Relaxed point defects in CdSiP2 (Pna21)

Each is one defect in a periodic cell, named by the atoms that it adds and removes. Nearby atoms may have rearranged, and its site needn't be the most stable one. Unless it was free, the lattice is the bulk crystal's, which may come from another functional.

One Si vacancy (Cd24P48Si23, charge -4), loosely relaxed in r2SCAN:
95
Lattice="6.6126 -8.0355 0 -6.6126 -8.0355 0 0 0 -19.2029" pbc="T T T"
Si 1.32 -13.059 -19.165
Cd -1.916 -11.045 -19.198
Cd 1.371 -9.055 -19.16
Si -1.987 -7.04 -19.173
Si 4.618 -7.038 -19.172
Si 1.305 -5.02 -19.177
Cd -5.231 -9.053 -19.141
Cd -1.932 -3.011 -19.141
P 1.282 -12.899 -16.923
P -2.092 -7.264 -16.95
P 4.555 -7.223 -16.925
P 1.219 -4.829 -16.928
P -1.754 -10.915 -16.685
P -5.06 -9.204 -16.63
P 1.518 -9.224 -16.63
P -1.791 -2.849 -16.611
Si 0.371 -11.077 -15.965
Si 3.659 -9.055 -15.954
Cd 3.615 -5.018 -15.952
Si 0.368 -2.96 -15.954
Si -2.908 -9.125 -15.874
Cd 0.271 -7.043 -15.945
Cd 0.31 -15.067 -15.798
Cd -2.949 -5.07 -15.802
P -2.958 -8.605 -13.765
P 0.441 -11.228 -13.732
P 3.727 -8.87 -13.717
P 0.494 -3.107 -13.73
P 0.816 -14.773 -13.365
P 0.63 -6.794 -13.432
P 3.872 -5.136 -13.422
P -2.646 -5.424 -13.339
Si -0.54 -13.132 -12.913
Cd 2.932 -11.215 -12.875
Cd -3.693 -10.833 -12.864
Cd -0.621 -9.021 -12.905
Si -0.575 -4.916 -12.886
Si 2.774 -7.011 -12.849
Cd -0.42 -0.829 -12.838
P -3.802 -7.307 -10.782
P -0.436 -12.858 -10.626
P 2.876 -7.216 -10.586
P -0.441 -4.839 -10.594
P 3.123 -10.92 -10.257
P -0.182 -9.19 -10.29
P -3.478 -10.856 -10.241
P -0.142 -1.185 -10.234
Cd 1.959 -13.228 -9.727
Si -1.309 -11.045 -9.661
Si 1.981 -9.07 -9.674
Cd -1.556 -7.024 -9.716
Cd 5.265 -7.02 -9.688
Cd 1.924 -5.007 -9.683
Si -4.568 -8.959 -9.585
Si -1.314 -3.01 -9.647
P -1.225 -11.242 -7.369
P 2.071 -8.864 -7.381
P -1.232 -3.208 -7.357
P -4.556 -8.882 -7.294
P 1.772 -13.268 -7.082
P -1.54 -6.848 -7.08
P 5.076 -6.849 -7.078
P 1.772 -5.223 -7.069
Cd 2.983 -11.085 -6.473
Cd -0.32 -9.019 -6.461
Si -0.357 -13.071 -6.412
Cd -3.609 -11.088 -6.436
Si -3.671 -7.039 -6.385
Si 2.942 -7.036 -6.413
Si -0.371 -5.042 -6.407
Cd -0.329 -0.993 -6.428
P -0.44 -12.884 -4.153
P 2.872 -7.226 -4.152
P -3.737 -7.213 -4.13
P -0.436 -4.844 -4.147
P -3.962 -10.872 -3.874
P 2.651 -10.866 -3.903
P -0.657 -9.237 -3.891
P -0.66 -1.197 -3.871
Cd 0.492 -15.075 -3.174
Si 0.511 -11.056 -3.223
Si 3.807 -9.05 -3.207
Si -2.802 -9.046 -3.209
Cd 0.489 -7.042 -3.186
Cd -2.813 -5.013 -3.173
Cd 3.795 -5.029 -3.177
Si 0.506 -3.017 -3.206
P 0.444 -11.235 -0.98
P -2.876 -8.867 -0.971
P 3.733 -8.873 -0.959
P 0.426 -3.191 -0.963
P 0.172 -6.861 -0.654
P 0.167 -14.895 -0.642
P -3.133 -5.202 -0.645
P 3.468 -5.206 -0.643

One Si vacancy (Cd24P48Si23, charge -3, atomic moments summing to 0.5 μB), relaxed in r2SCAN:
95
Lattice="6.6126 -8.0355 0 -6.6126 -8.0355 0 0 0 -19.2029" pbc="T T T"
Si 1.333 -13.058 -19.174
Cd -5.229 -9.057 -19.165
Cd 1.382 -9.056 -19.159
Si -1.981 -7.042 -19.18
Si 4.63 -7.036 -19.181
Si 1.314 -5.027 -19.187
Cd -1.919 -3.007 -19.156
P -2.075 -7.26 -16.954
P 1.315 -12.881 -16.925
P 4.593 -7.21 -16.928
P 1.241 -4.836 -16.935
P -1.734 -10.914 -16.7
P -5.04 -9.223 -16.645
P 1.538 -9.224 -16.618
P -1.769 -2.842 -16.625
Si 0.381 -11.073 -15.965
Si 3.69 -9.045 -15.974
Cd 0.284 -7.041 -15.954
Cd 3.64 -5.013 -15.973
Si 0.382 -2.975 -15.967
Cd 0.389 -15.069 -15.889
Si -2.89 -9.127 -15.902
Cd -2.916 -5.063 -15.834
P -2.987 -8.625 -13.792
P 0.461 -11.189 -13.718
P 3.761 -8.847 -13.733
P 0.534 -3.156 -13.739
P 0.688 -14.848 -13.378
P 0.632 -6.799 -13.435
P -2.669 -5.347 -13.366
P 3.928 -5.164 -13.438
Cd 2.939 -11.15 -12.862
Cd -3.653 -10.861 -12.874
Cd -0.648 -8.991 -12.886
Si -0.585 -4.931 -12.886
Si -0.501 -13.061 -12.844
Si 2.787 -7.012 -12.84
Cd -0.427 -0.967 -12.772
P -3.868 -7.299 -10.781
P -0.441 -12.85 -10.584
P 2.86 -7.207 -10.583
P -0.464 -4.838 -10.6
P 3.09 -10.921 -10.252
P -0.208 -9.181 -10.285
P -3.501 -10.849 -10.247
P -0.165 -1.191 -10.203
Cd 1.955 -13.221 -9.681
Si 1.96 -9.059 -9.663
Cd -1.593 -7.006 -9.738
Cd 5.244 -7.019 -9.662
Cd 1.901 -5.004 -9.669
Si -1.337 -11.031 -9.644
Si -4.597 -8.958 -9.569
Si -1.348 -3.017 -9.637
P -1.235 -11.239 -7.361
P 2.055 -8.864 -7.375
P -1.247 -3.213 -7.357
P -4.572 -8.898 -7.284
P 1.769 -13.259 -7.06
P -1.558 -6.848 -7.095
P 5.068 -6.845 -7.062
P 1.763 -5.218 -7.066
Cd 2.974 -11.076 -6.458
Cd -0.335 -9.013 -6.452
Si -0.362 -13.067 -6.401
Cd -3.616 -11.091 -6.423
Si -3.682 -7.045 -6.39
Si 2.93 -7.034 -6.41
Si -0.381 -5.046 -6.407
Cd -0.344 -0.998 -6.42
P 2.87 -7.227 -4.152
P -0.444 -12.887 -4.144
P -3.735 -7.22 -4.137
P -0.444 -4.854 -4.149
P -3.962 -10.875 -3.868
P 2.651 -10.865 -3.894
P -0.653 -9.236 -3.886
P -0.656 -1.198 -3.865
Cd 0.497 -15.076 -3.18
Si 0.512 -11.056 -3.223
Si -2.799 -9.05 -3.213
Si 3.81 -9.049 -3.208
Cd 0.49 -7.043 -3.188
Cd -2.819 -5.018 -3.177
Cd 3.792 -5.032 -3.179
Si 0.505 -3.025 -3.215
P 0.458 -11.234 -0.978
P -2.869 -8.869 -0.974
P 3.743 -8.872 -0.96
P 0.435 -3.199 -0.971
P 0.177 -6.867 -0.655
P 0.177 -14.893 -0.644
P -3.121 -5.199 -0.646
P 3.477 -5.206 -0.645
Cd -1.907 -11.047 -0.011

One interstitial P atom (Cd24P49Si24, charge +1), relaxed in r2SCAN:
97
Lattice="6.6126 -8.0355 0 -6.6126 -8.0355 0 0 0 -19.2029" pbc="T T T"
Cd -2.009 -11.034 -19.189
Cd -5.277 -9.033 -19.161
Si -2.053 -6.981 -19.126
P 0.835 -12.855 -17.114
P 4.511 -7.103 -16.947
P 1.194 -4.829 -16.945
Cd -3.32 -4.221 -16.917
P -1.936 -7.362 -16.763
P -1.615 -2.494 -16.805
P 1.543 -9.24 -16.664
P -1.833 -10.893 -16.633
P -5.077 -9.213 -16.603
Si 0.288 -11.016 -15.994
Si 3.679 -8.93 -15.988
Cd 3.57 -4.987 -15.965
Si 0.389 -2.999 -15.961
Cd 0.311 -15.09 -15.933
Si -2.964 -9.149 -15.881
Cd 0.479 -7.043 -15.94
P -3.216 -6.164 -15.452
P 0.495 -11.31 -13.767
P 3.786 -8.904 -13.746
P 0.463 -3.24 -13.726
P -2.838 -8.979 -13.648
P -2.528 -5.397 -13.498
P 3.994 -5.267 -13.451
P 0.661 -14.947 -13.404
P 0.728 -6.94 -13.42
Cd 2.907 -11.167 -12.891
Si -0.479 -13.112 -12.789
Cd -0.434 -9.141 -12.766
Si 2.868 -7.096 -12.775
Si -0.381 -5.103 -12.802
Cd -3.783 -11.153 -12.706
Si -3.796 -7.16 -12.747
Cd -0.471 -1.061 -12.736
P -0.411 -12.916 -10.55
P -0.423 -4.911 -10.566
P -3.728 -7.265 -10.505
P 2.913 -7.266 -10.538
P 3.168 -10.951 -10.313
P -3.472 -10.936 -10.189
P -0.147 -9.264 -10.238
P -0.15 -1.232 -10.212
Cd 1.947 -13.105 -9.576
Si -1.298 -11.095 -9.584
Si -4.609 -9.096 -9.552
Si 2.022 -9.115 -9.618
Cd -1.357 -7.089 -9.579
Cd 5.271 -7.066 -9.583
Cd 1.939 -5.101 -9.57
Si -1.297 -3.071 -9.606
P 2.086 -8.904 -7.355
P -1.225 -11.257 -7.329
P -4.538 -8.889 -7.297
P -1.237 -3.232 -7.343
P 1.78 -13.269 -7.026
P -1.531 -6.87 -7.032
P 5.084 -6.876 -7.039
P 1.776 -5.227 -7.019
Si -0.365 -13.092 -6.385
Cd -3.603 -11.094 -6.386
Cd 2.997 -11.099 -6.393
Cd -0.306 -9.041 -6.424
Si 2.943 -7.053 -6.398
Si -3.662 -7.04 -6.357
Si -0.368 -5.055 -6.372
Cd -0.325 -1.021 -6.415
P 2.833 -7.215 -4.155
P -0.469 -12.876 -4.15
P -3.751 -7.185 -4.098
P -0.449 -4.842 -4.122
P 2.624 -10.868 -3.86
P -0.692 -9.204 -3.884
P -0.694 -1.203 -3.877
P -3.971 -10.834 -3.849
Si 0.46 -11.026 -3.261
Cd 0.453 -15.085 -3.242
Si -2.821 -9.012 -3.176
Si 3.77 -9.029 -3.235
Cd 0.458 -7.041 -3.169
Cd 3.761 -5.013 -3.213
Si 0.495 -3.002 -3.228
Cd -2.821 -4.993 -3.135
P 0.324 -11.198 -1.035
P 3.623 -8.802 -0.997
P 0.433 -3.175 -0.982
P -2.916 -8.822 -0.905
P 0.088 -14.937 -0.707
P 3.415 -5.173 -0.67
P 0.09 -6.841 -0.607
P -3.233 -5.147 -0.535
Cd -1.92 -2.884 -0.176
Si 1.12 -13.048 -0.101
Cd 1.286 -9.057 -0.009
Si 4.555 -6.999 -0.013
Si 1.267 -5.015 -0.001

One interstitial P atom (Cd24P49Si24, charge +3), loosely relaxed in r2SCAN:
97
Lattice="6.6126 -8.0355 0 -6.6126 -8.0355 0 0 0 -19.2029" pbc="T T T"
Cd -2.006 -11.015 -19.19
Cd -5.181 -9.049 -19.184
Si -1.98 -7.07 -19.148
P 2.944 -11.707 -17.929
P 1.222 -12.855 -16.992
P 4.571 -7.233 -16.98
P 1.224 -4.947 -16.965
P -2.067 -7.369 -16.922
P -1.864 -2.844 -16.769
P -5.135 -9.32 -16.653
P 1.47 -9.226 -16.661
P -1.822 -10.942 -16.638
Si 3.602 -9.017 -15.992
Cd 3.598 -5.081 -15.96
Si 0.386 -3.156 -15.976
Cd 0.304 -15.209 -15.929
Si 0.292 -11.011 -15.92
Si -3.002 -9.157 -15.929
Cd 0.287 -7.082 -15.921
Cd -2.84 -5.303 -15.778
P 3.763 -8.865 -13.758
P 0.394 -3.217 -13.752
P 0.43 -11.232 -13.711
P -2.891 -8.88 -13.711
P 0.655 -14.866 -13.461
P 3.939 -5.211 -13.453
P 0.646 -6.867 -13.432
P -2.667 -5.181 -13.33
Si -0.528 -13.058 -12.789
Si -3.828 -7.055 -12.77
Si 2.803 -7.044 -12.8
Si -0.486 -5.043 -12.758
Cd -0.473 -0.995 -12.76
Cd -3.816 -11.066 -12.736
Cd 2.792 -10.996 -12.735
Cd -0.51 -9.045 -12.741
P -0.418 -12.877 -10.561
P 2.894 -7.219 -10.567
P -3.725 -7.201 -10.541
P -0.409 -4.837 -10.536
P -3.47 -10.872 -10.219
P 3.146 -10.874 -10.226
P -0.161 -9.204 -10.233
P -0.152 -1.168 -10.241
Cd 1.941 -13.059 -9.586
Si -1.298 -11.045 -9.604
Si -4.608 -9.032 -9.579
Si 2.001 -9.04 -9.594
Cd -1.36 -7.019 -9.585
Cd 5.251 -7.02 -9.603
Cd 1.96 -5.041 -9.596
Si -1.299 -3 -9.595
P -1.205 -11.216 -7.352
P -4.524 -8.829 -7.315
P 2.084 -8.841 -7.338
P -1.223 -3.173 -7.337
P 5.096 -6.837 -7.061
P 1.789 -13.217 -7.035
P -1.516 -6.83 -7.039
P 1.795 -5.182 -7.049
Cd -3.587 -11.048 -6.464
Si -0.357 -13.055 -6.409
Cd 3.001 -11.047 -6.426
Cd -0.303 -9.004 -6.438
Si -3.646 -6.978 -6.376
Si 2.959 -6.998 -6.413
Si -0.347 -5.012 -6.411
Cd -0.305 -0.965 -6.433
P -0.448 -12.867 -4.161
P 2.876 -7.171 -4.167
P -0.395 -4.824 -4.156
P -3.713 -7.144 -4.093
P -3.925 -10.815 -3.926
P 2.631 -10.834 -3.867
P -0.653 -9.202 -3.89
P -0.661 -1.187 -3.878
Cd 0.485 -15.065 -3.295
Si 0.473 -11.033 -3.261
Si 3.794 -9 -3.276
Si 0.556 -2.987 -3.297
Si -2.787 -9.003 -3.241
Cd 0.502 -7.033 -3.249
Cd 3.791 -4.976 -3.232
Cd -2.769 -4.91 -3.246
P 0.333 -11.245 -1.011
P -2.881 -8.821 -0.986
P 3.6 -8.775 -1.029
P 0.633 -3.208 -1.047
P 0.107 -15.004 -0.722
P 0.12 -6.851 -0.692
P 3.464 -5.179 -0.673
P -3.19 -5.118 -0.405
Cd -1.582 -2.614 -0.294
Si 1.103 -13.133 -0.128
Cd 1.259 -9.058 -0.014
Si 4.571 -7.012 -0.042
Si 1.32 -5.077 -0.018

One interstitial P atom (Cd24P49Si24, charge -1), loosely relaxed in r2SCAN:
97
Lattice="6.6126 -8.0355 0 -6.6126 -8.0355 0 0 0 -19.2029" pbc="T T T"
Cd -1.841 -11.141 -19.132
Cd -2.021 -3.078 -19.146
Cd 1.338 -9.272 -19.025
P 0.334 -13.242 -17.529
P 1.834 -11.826 -17.025
P 4.602 -7.232 -16.979
P 1.316 -4.735 -16.956
P -2.105 -7.145 -16.941
P -4.967 -9.231 -16.685
P -1.652 -10.79 -16.569
P -1.727 -2.781 -16.607
P 1.493 -8.798 -16.47
Cd 3.74 -4.987 -16.07
Cd 0.445 -15.195 -16.014
Si -2.865 -9.002 -15.963
Si 3.667 -8.97 -15.978
Si 0.413 -2.928 -15.993
Cd 0.209 -6.72 -15.923
Si 0.47 -10.666 -15.789
Cd -2.933 -4.99 -15.845
P -2.853 -8.781 -13.715
P 3.798 -8.787 -13.722
P 0.488 -3.108 -13.732
P 0.44 -11.062 -13.581
P 0.716 -14.764 -13.505
P 4.003 -5.152 -13.492
P 0.676 -6.745 -13.411
P -2.593 -5.133 -13.36
Si -0.474 -12.967 -12.816
Cd -3.746 -11.005 -12.796
Cd 2.848 -10.966 -12.765
Si -3.779 -6.96 -12.789
Si 2.843 -6.966 -12.81
Si -0.44 -4.923 -12.756
Cd -0.427 -0.895 -12.802
Cd -0.515 -8.886 -12.691
P -0.4 -12.841 -10.564
P 2.905 -7.161 -10.558
P -3.714 -7.169 -10.549
P -0.368 -4.774 -10.523
P -3.434 -10.842 -10.253
P -0.131 -1.13 -10.25
P 3.176 -10.832 -10.224
P -0.143 -9.147 -10.183
Cd 1.959 -13.021 -9.595
Si -1.275 -11.009 -9.602
Si -4.586 -9.015 -9.6
Si 2.027 -8.997 -9.589
Cd 5.263 -6.984 -9.608
Cd -1.357 -6.945 -9.597
Cd 1.988 -4.988 -9.562
Si -1.274 -2.965 -9.583
P -1.212 -11.227 -7.352
P -4.504 -8.861 -7.34
P 2.1 -8.849 -7.331
P -1.206 -3.203 -7.337
P 5.095 -6.852 -7.058
P -1.509 -6.843 -7.052
P 1.8 -13.251 -7.046
P 1.808 -5.21 -7.015
Cd -0.292 -0.988 -6.45
Si -0.35 -13.069 -6.416
Cd -3.59 -11.063 -6.38
Cd 3.021 -11.067 -6.423
Cd -0.293 -9.016 -6.412
Si -3.638 -7.027 -6.378
Si 2.969 -7.03 -6.354
Si -0.337 -5.041 -6.371
P -0.471 -12.895 -4.195
P -3.738 -7.242 -4.14
P 2.877 -7.248 -4.114
P -0.427 -4.915 -4.128
P -3.973 -10.89 -3.852
P 2.634 -10.911 -3.912
P -0.671 -9.247 -3.895
P -0.725 -1.331 -3.946
Cd 0.419 -15.182 -3.468
Si 0.489 -11.073 -3.268
Si -2.804 -9.074 -3.189
Si 3.779 -9.109 -3.207
Cd -2.816 -5.04 -3.175
Cd 3.794 -5.044 -3.151
Si 0.488 -3.073 -3.207
Cd 0.499 -7.096 -3.122
P 0.431 -11.378 -1.083
P 0.049 -15.182 -0.979
P 3.636 -8.958 -0.962
P 0.368 -3.271 -0.967
P -2.842 -8.948 -0.936
P -3.188 -5.286 -0.66
P 0.191 -6.961 -0.586
P 3.48 -5.243 -0.624
Si 1.175 -13.385 -0.306
Si 4.598 -7.135 -0.055
Cd -5.235 -9.133 -0.044
Si -1.99 -7.072 -0.011
Si 1.303 -5.075 -0.007

One interstitial P atom (Cd24P49Si24, charge -3), loosely relaxed in r2SCAN:
97
Lattice="6.6126 -8.0355 0 -6.6126 -8.0355 0 0 0 -19.2029" pbc="T T T"
Cd -1.981 -11.025 -19.189
Cd -1.909 -2.939 -19.17
Si 1.473 -12.621 -18.954
P 2.006 -10.483 -17.759
P 4.437 -7.401 -17.019
P -2.219 -7.232 -17.018
P 1.311 -4.875 -16.967
P 1.04 -13.11 -16.784
P -1.711 -10.913 -16.652
P -5.071 -9.33 -16.67
P -1.741 -2.932 -16.61
Si 3.385 -9.254 -16.184
Cd 0.161 -6.984 -16.23
Si 0.507 -10.97 -16.063
Cd 0.165 -15.33 -15.981
Si -2.933 -9.127 -16.032
Cd 3.737 -5.116 -16.043
Cd -3.114 -5.034 -15.993
Si 0.398 -3.091 -15.951
P 1.327 -8.963 -15.323
P -2.832 -8.897 -13.78
P 3.86 -8.904 -13.797
P 0.39 -11.369 -13.725
P 0.517 -3.228 -13.71
P 0.639 -6.856 -13.506
P 3.994 -5.32 -13.474
P -2.608 -5.226 -13.453
P 0.705 -14.981 -13.449
Cd 2.791 -11.045 -12.853
Cd -0.43 -9.106 -12.855
Si 2.806 -7.153 -12.87
Si -3.761 -7.066 -12.852
Si -0.477 -13.18 -12.801
Cd -3.697 -11.129 -12.841
Si -0.45 -5.036 -12.78
Cd -0.469 -1.062 -12.77
P -3.702 -7.244 -10.591
P 2.857 -7.235 -10.59
P -0.43 -12.956 -10.55
P -0.437 -4.831 -10.536
P -3.451 -10.913 -10.274
P 3.153 -10.889 -10.266
P -0.159 -9.243 -10.274
P -0.141 -1.203 -10.234
Cd 1.955 -13.091 -9.658
Si -1.29 -11.091 -9.641
Si -4.589 -9.07 -9.628
Si 1.996 -9.063 -9.625
Cd 5.205 -7.085 -9.626
Cd -1.349 -7.042 -9.632
Cd 1.928 -5.056 -9.63
Si -1.313 -3.014 -9.579
P -1.22 -11.252 -7.381
P -4.504 -8.864 -7.365
P 2.062 -8.864 -7.364
P -1.243 -3.178 -7.321
P 1.778 -13.261 -7.091
P 5.07 -6.875 -7.079
P -1.532 -6.826 -7.064
P 1.773 -5.205 -7.062
Cd -0.33 -9.02 -6.452
Si -0.366 -13.095 -6.436
Cd -3.596 -11.077 -6.428
Cd 2.973 -11.075 -6.424
Si -3.664 -7.019 -6.39
Si 2.937 -7.028 -6.408
Si -0.365 -5.011 -6.384
Cd -0.271 -0.982 -6.419
P -0.451 -12.875 -4.216
P 2.856 -7.198 -4.172
P -3.785 -7.194 -4.148
P -0.461 -4.803 -4.145
P -3.962 -10.853 -3.904
P 2.627 -10.841 -3.912
P -0.69 -9.204 -3.925
P -0.623 -1.147 -3.901
Si 0.456 -11.044 -3.283
Si 3.829 -9.022 -3.268
Si -2.828 -9.017 -3.233
Cd 0.466 -7.021 -3.235
Cd -2.862 -4.988 -3.176
Cd 3.803 -5.003 -3.192
Si 0.511 -2.975 -3.221
Cd 0.454 -15.013 -3.067
P 0.313 -11.148 -1.09
P 3.738 -8.826 -1.064
P -2.926 -8.849 -0.995
P 0.459 -3.094 -0.981
P 0.078 -6.726 -0.713
P 3.447 -5.191 -0.676
P 0.194 -14.661 -0.573
P -3.114 -5.116 -0.648
Cd 1.262 -8.858 -0.259
Si -2.078 -6.995 -0.051
Cd -5.32 -8.867 -0.007
Si 4.648 -7.022 -0.043
Si 1.303 -4.949 -0.025

One interstitial P atom (Cd24P49Si24, charge +2, atomic moments summing to 0.5 μB), loosely relaxed in r2SCAN:
97
Lattice="6.6126 -8.0355 0 -6.6126 -8.0355 0 0 0 -19.2029" pbc="T T T"
Cd -5.274 -9.034 -19.178
Si -2.055 -6.967 -19.161
P 0.863 -12.902 -17.085
P 4.511 -7.127 -16.957
Cd -3.32 -4.215 -16.973
P 1.209 -4.837 -16.948
P -1.926 -7.328 -16.779
P -1.605 -2.517 -16.788
P 1.558 -9.275 -16.673
P -1.809 -10.874 -16.648
P -5.067 -9.22 -16.616
Si 0.299 -11.031 -15.965
Si 3.678 -8.946 -15.969
Cd 3.582 -4.983 -15.965
Si 0.414 -3.012 -15.952
Cd 0.277 -15.14 -15.914
Si -2.964 -9.139 -15.876
Cd 0.502 -7.056 -15.944
P -3.247 -6.194 -15.436
P 0.482 -11.308 -13.745
P 3.788 -8.904 -13.734
P 0.46 -3.237 -13.722
P -2.852 -8.968 -13.644
P -2.545 -5.385 -13.499
P 3.988 -5.265 -13.454
P 0.651 -14.943 -13.396
P 0.726 -6.942 -13.427
Cd 2.883 -11.146 -12.861
Si -0.493 -13.11 -12.771
Cd -0.444 -9.128 -12.753
Si 2.864 -7.094 -12.768
Si -0.38 -5.103 -12.808
Cd -3.786 -11.156 -12.698
Si -3.821 -7.158 -12.718
Cd -0.474 -1.064 -12.719
P -0.43 -4.913 -10.575
P -0.413 -12.918 -10.539
P -3.72 -7.252 -10.491
P 2.91 -7.26 -10.536
P 3.171 -10.946 -10.301
P -3.47 -10.929 -10.189
P -0.149 -9.263 -10.235
P -0.148 -1.224 -10.206
Cd 1.944 -13.093 -9.566
Si -1.298 -11.092 -9.578
Si 2.02 -9.109 -9.615
Cd -1.344 -7.088 -9.564
Cd 5.265 -7.065 -9.572
Cd 1.935 -5.095 -9.572
Si -1.291 -3.068 -9.605
Si -4.607 -9.092 -9.546
P 2.086 -8.902 -7.354
P -1.224 -11.255 -7.325
P -4.537 -8.888 -7.293
P -1.237 -3.232 -7.344
P 1.78 -13.263 -7.023
P -1.528 -6.871 -7.024
P 5.084 -6.875 -7.034
P 1.776 -5.224 -7.024
Si -0.365 -13.092 -6.384
Cd -3.603 -11.095 -6.39
Cd 2.997 -11.096 -6.396
Cd -0.303 -9.041 -6.421
Si 2.941 -7.05 -6.401
Si -3.663 -7.036 -6.36
Si -0.366 -5.054 -6.374
Cd -0.326 -1.02 -6.418
P 2.833 -7.212 -4.158
P -0.47 -12.879 -4.148
P -3.75 -7.186 -4.1
P -0.444 -4.843 -4.122
P 2.62 -10.865 -3.861
P -3.971 -10.834 -3.852
P -0.69 -9.207 -3.88
P -0.693 -1.201 -3.878
Cd 0.454 -15.085 -3.255
Si 0.459 -11.032 -3.26
Si -2.82 -9.013 -3.187
Si 3.77 -9.027 -3.245
Cd 0.461 -7.045 -3.181
Cd -2.822 -4.986 -3.17
Cd 3.761 -5.013 -3.224
Si 0.495 -3 -3.235
P 0.326 -11.203 -1.027
P 3.617 -8.798 -1.004
P 0.439 -3.175 -0.986
P -2.918 -8.815 -0.913
P 0.085 -14.943 -0.712
P 3.416 -5.17 -0.674
P 0.092 -6.84 -0.608
P -3.238 -5.132 -0.542
Cd -1.905 -2.865 -0.192
Si 1.121 -13.06 -0.113
Cd -2.012 -11.027 -0.009
Cd 1.284 -9.056 -0.02
Si 4.552 -6.999 -0.031
Si 1.27 -5.012 -0.005

One interstitial Cd atom (Cd25P48Si24, charge +2), loosely relaxed in r2SCAN:
97
Lattice="6.6126 -8.0355 0 -6.6126 -8.0355 0 0 0 -19.2029" pbc="T T T"
Cd -1.968 -11.033 -19.182
Cd -5.179 -9.015 -19.189
Si 4.575 -7.071 -19.193
Si -2.042 -7.001 -19.195
Cd 2.564 -11.026 -18.196
P 1.253 -4.844 -16.959
P 1.156 -12.914 -16.944
P -2.086 -7.226 -16.946
P 4.528 -7.215 -16.93
P -5.09 -9.235 -16.656
P -1.819 -10.864 -16.633
P 1.51 -9.23 -16.611
P -1.785 -2.827 -16.613
Si -2.969 -9.048 -15.952
Cd 0.267 -6.983 -15.99
Cd 3.618 -5.018 -15.965
Si 0.389 -3.029 -15.982
Cd 0.279 -15.171 -15.927
Si 0.279 -11.062 -15.916
Si 3.674 -9.018 -15.902
Cd -2.999 -5.078 -15.923
P 0.434 -11.235 -13.701
P -2.874 -8.854 -13.721
P 3.757 -8.853 -13.682
P 0.441 -3.2 -13.747
P 0.659 -6.857 -13.476
P 3.957 -5.205 -13.451
P 0.655 -14.873 -13.444
P -2.654 -5.204 -13.426
Si -0.517 -13.065 -12.78
Cd -3.795 -11.05 -12.759
Cd -0.496 -9.028 -12.761
Si -3.812 -7.032 -12.784
Si 2.802 -7.02 -12.787
Si -0.496 -5.031 -12.809
Cd -0.461 -1.006 -12.759
Cd 2.819 -11.05 -12.748
P 2.876 -7.202 -10.551
P -0.412 -4.846 -10.571
P -0.423 -12.883 -10.549
P -3.728 -7.208 -10.549
P -3.467 -10.879 -10.234
P 3.145 -10.88 -10.23
P -0.161 -9.209 -10.242
P -0.158 -1.172 -10.239
Cd 1.939 -13.069 -9.591
Si -1.301 -11.047 -9.601
Si -4.61 -9.044 -9.595
Si 1.999 -9.042 -9.601
Cd -1.363 -7.02 -9.603
Cd 5.24 -7.026 -9.596
Cd 1.94 -5.027 -9.585
Si -1.298 -3.015 -9.614
P -1.222 -3.194 -7.356
P -1.212 -11.228 -7.344
P -4.534 -8.856 -7.335
P 2.082 -8.856 -7.341
P -1.522 -6.85 -7.053
P 1.787 -13.242 -7.039
P 5.089 -6.846 -7.045
P 1.786 -5.205 -7.031
Si -0.355 -13.064 -6.397
Cd -3.598 -11.065 -6.449
Cd 3.004 -11.067 -6.444
Cd -0.304 -9.017 -6.428
Si -3.657 -7.019 -6.393
Si 2.954 -7.023 -6.391
Si -0.362 -5.028 -6.41
Cd -0.313 -0.984 -6.437
P -0.452 -4.832 -4.162
P -0.449 -12.88 -4.146
P -3.734 -7.205 -4.138
P 2.878 -7.212 -4.137
P -3.94 -10.858 -3.908
P 2.632 -10.867 -3.893
P -0.658 -9.227 -3.878
P -0.676 -1.204 -3.883
Cd 0.483 -15.087 -3.277
Cd 0.484 -7.031 -3.286
Si 0.527 -3.007 -3.297
Si 0.494 -11.049 -3.247
Si 3.789 -9.059 -3.243
Si -2.803 -9.034 -3.233
Cd -2.827 -4.998 -3.216
Cd 3.791 -5.011 -3.207
P 0.383 -11.261 -0.979
P 3.66 -8.891 -0.966
P -2.855 -8.844 -0.977
P 0.621 -3.165 -1.04
P 0.086 -15.004 -0.721
P 0.07 -6.72 -0.735
P 3.486 -5.223 -0.656
P -3.237 -5.188 -0.648
Cd 1.18 -8.839 -0.151
Si 1.156 -13.184 -0.062
Cd -1.609 -2.936 -0.148
Si 1.344 -5.012 -0.005
